Relaxed surfaces of TiNbRu2 (Fm-3m)

Miller indices refer to the conventional cell with roughly a = 6.2 Å. A slab's termination, or an adsorbate's site, needn't be the most stable one. Unless it was free, the lattice is the bulk crystal's, which may come from another functional.

A (110) slab (7 Nb, 14 Ru and 7 Ti atoms), relaxed in r2SCAN:
28
Lattice="4.4047 0 0 0 6.2292 0 0 0 27.9941" pbc="T T F"
Ti 0 0 7.279
Nb 0 3.115 7.302
Ru 2.202 1.573 7.574
Ru 2.202 4.657 7.574
Nb 2.202 0 9.548
Ti 2.202 3.115 9.519
Ru 0 1.562 9.6
Ru 0 4.667 9.6
Ti 0 0 11.8
Ru 2.202 1.56 11.803
Nb 0 3.115 11.788
Ru 2.202 4.669 11.803
Nb 2.202 0 13.997
Ru 0 1.556 13.997
Ti 2.202 3.115 13.997
Ru 0 4.673 13.997
Ti 0 0 16.194
Ru 2.202 1.56 16.191
Nb 0 3.115 16.206
Ru 2.202 4.669 16.191
Nb 2.202 0 18.446
Ru 0 1.562 18.394
Ru 0 4.667 18.394
Ti 2.202 3.115 18.475
Ru 2.202 1.573 20.421
Ru 2.202 4.657 20.421
Ti 0 0 20.716
Nb 0 3.115 20.692

A (111) slab (8 Nb, 16 Ru and 8 Ti atoms), relaxed in r2SCAN:
32
Lattice="4.4047 0 0 0 7.6291 0 0 0 29.1657" pbc="T T F"
Ti 0 7.561 7.559
Ru 0 2.358 8.537
Ru 2.202 6.467 8.495
Nb 2.202 1.309 9.123
Nb 0 5.018 9.051
Ru 2.202 3.874 10.158
Ru 0 7.577 10.159
Ti 0 2.537 10.929
Ti 2.202 6.352 10.93
Ru 2.202 1.258 11.9
Ru 0 5.099 11.886
Nb 2.202 3.816 12.765
Nb 0 7.627 12.805
Ru 0 2.547 13.682
Ru 2.202 6.355 13.691
Ti 2.202 1.287 14.593
Ti 0 5.07 14.572
Ru 0 0.003 15.475
Ru 2.202 3.811 15.483
Nb 0 2.541 16.4
Nb 2.202 6.359 16.36
Ru 2.202 1.259 17.279
Ru 0 5.1 17.266
Ti 0 0.006 18.235
Ti 2.202 3.82 18.236
Ru 0 2.483 19.008
Ru 2.202 6.41 19.007
Nb 0 5.049 20.042
Nb 2.202 1.339 20.114
Ru 2.202 4 20.629
Ru 0 7.52 20.671
Ti 2.202 6.426 21.606

A (211) slab (9 Nb, 18 Ru and 9 Ti atoms), relaxed in r2SCAN:
36
Lattice="4.4047 0 0 0 10.7892 0 0 0 24.9522" pbc="T T F"
Ti 0 0.086 7.497
Nb 0 5.404 7.451
Ru 0 8 7.644
Ru 0 2.708 7.656
Nb 2.202 1.862 8.538
Ti 2.202 7.246 8.523
Ru 2.202 4.655 8.696
Ru 2.202 10.044 8.707
Ti 0 3.575 9.884
Ru 0 6.284 9.946
Nb 0 8.984 9.891
Ru 0 0.88 9.968
Ti 2.202 0.005 11.17
Ru 2.202 2.688 11.195
Nb 2.202 5.394 11.196
Ru 2.202 8.079 11.19
Nb 0 1.798 12.476
Ru 0 4.499 12.473
Ti 0 7.193 12.476
Ru 0 9.886 12.479
Ru 2.202 0.908 13.757
Ti 2.202 3.592 13.782
Ru 2.202 6.307 13.762
Nb 2.202 8.992 13.756
Ru 0 2.716 14.985
Ru 0 8.102 15.006
Ti 0 0.021 15.068
Nb 0 5.402 15.062
Ru 2.202 4.341 16.245
Ru 2.202 9.73 16.256
Nb 2.202 1.735 16.414
Ti 2.202 7.14 16.429
Ru 0 0.889 17.296
Ru 0 6.385 17.308
Ti 0 3.51 17.455
Nb 0 8.982 17.501

A (331) slab (16 Nb, 32 Ru and 16 Ti atoms), relaxed in r2SCAN:
64
Lattice="8.8094 0 0 2.2023 9.5998 0 0 0 26.2126" pbc="T T F"
Ti 2.199 9.529 7.549
Ru 4.19 8.025 8.009
Ru 9.02 8.019 8.008
Nb 2.206 6.437 8.069
Nb 6.61 6.47 8.139
Ru 4.438 5.04 8.647
Ru 8.774 5.013 8.634
Ti 2.201 3.473 8.738
Ti 6.608 3.491 8.703
Ru 8.807 1.911 9.26
Ru 4.408 2.048 9.347
Nb 2.28 0.518 9.399
Nb 6.529 0.524 9.396
Ru 6.606 8.525 9.907
Ru 2.203 8.57 9.962
Ti 4.387 7.069 10.217
Ti 8.829 7.071 10.21
Ru 2.204 5.538 10.615
Ru 6.607 5.552 10.601
Nb 4.411 4.027 10.948
Nb 8.805 4.03 10.929
Ru 2.177 2.544 11.323
Ru 6.633 2.545 11.326
Ti 4.397 1.018 11.627
Ti 8.815 1.003 11.625
Ru 4.394 9.117 12.026
Ru 8.82 9.117 12.011
Nb 2.199 7.578 12.42
Nb 6.611 7.595 12.379
Ru 8.807 6.063 12.741
Ru 4.408 6.072 12.757
Ti 2.195 4.536 13.104
Ti 6.615 4.559 13.109
Ru 4.401 3.022 13.456
Ru 8.812 3.032 13.472
Nb 2.198 1.5 13.834
Nb 6.61 1.517 13.793
Ru 6.618 9.578 14.186
Ru 11.001 9.578 14.201
Ti 4.412 8.077 14.586
Ti 8.804 8.091 14.587
Ru 2.176 6.549 14.887
Ru 6.632 6.55 14.89
Nb 4.398 5.067 15.264
Nb 8.814 5.065 15.284
Ru 2.202 3.542 15.611
Ru 6.606 3.556 15.597
Ti 4.422 2.026 15.995
Ti 8.79 2.024 16.003
Ru 6.607 0.524 16.25
Ru 2.203 0.57 16.306
Nb 2.28 8.57 16.817
Nb 6.53 8.577 16.813
Ru 4.402 7.047 16.865
Ru 8.811 7.183 16.953
Ti 2.201 5.603 17.51
Ti 6.609 5.622 17.474
Ru 4.371 4.055 17.566
Ru 8.845 4.081 17.579
Nb 2.199 2.624 18.074
Nb 6.603 2.658 18.144
Ru 4.619 1.069 18.203
Ru 8.598 1.076 18.205
Ti 8.813 9.165 18.664

A (221) slab (10 Nb, 20 Ru and 10 Ti atoms), relaxed in r2SCAN:
40
Lattice="4.4047 0 0 0 13.2141 0 0 0 25.162" pbc="T T F"
Ru 2.202 4.177 7.741
Nb 0 2.793 7.983
Ti 2.202 9.451 8.065
Ru 2.202 1.371 8.621
Ru 0 8.094 8.637
Nb 2.202 6.561 8.83
Ti 0 13.123 8.854
Ru 0 5.148 9.506
Ru 2.202 11.681 9.542
Nb 0 10.303 9.89
Ti 2.202 3.645 9.959
Ru 0 2.18 10.523
Ru 2.202 8.802 10.523
Nb 2.202 0.725 11.018
Ti 0 7.366 10.957
Ru 2.202 5.88 11.524
Ru 0 12.505 11.531
Nb 0 4.425 12.036
Ti 2.202 11.014 12.011
Ru 2.202 2.926 12.606
Ru 0 9.554 12.556
Nb 2.202 8.055 13.126
Ti 0 1.466 13.151
Ru 0 6.6 13.638
Ru 2.202 13.189 13.631
Nb 0 11.755 14.144
Ti 2.202 5.114 14.205
Ru 0 3.678 14.639
Ru 2.202 10.3 14.639
Ti 0 8.835 15.203
Nb 2.202 2.177 15.272
Ru 0 0.799 15.62
Ru 2.202 7.332 15.656
Nb 0 5.919 16.332
Ti 2.202 12.571 16.308
Ru 2.202 4.386 16.525
Ru 0 11.109 16.541
Ti 0 3.029 17.097
Nb 2.202 9.687 17.179
Ru 0 8.303 17.421
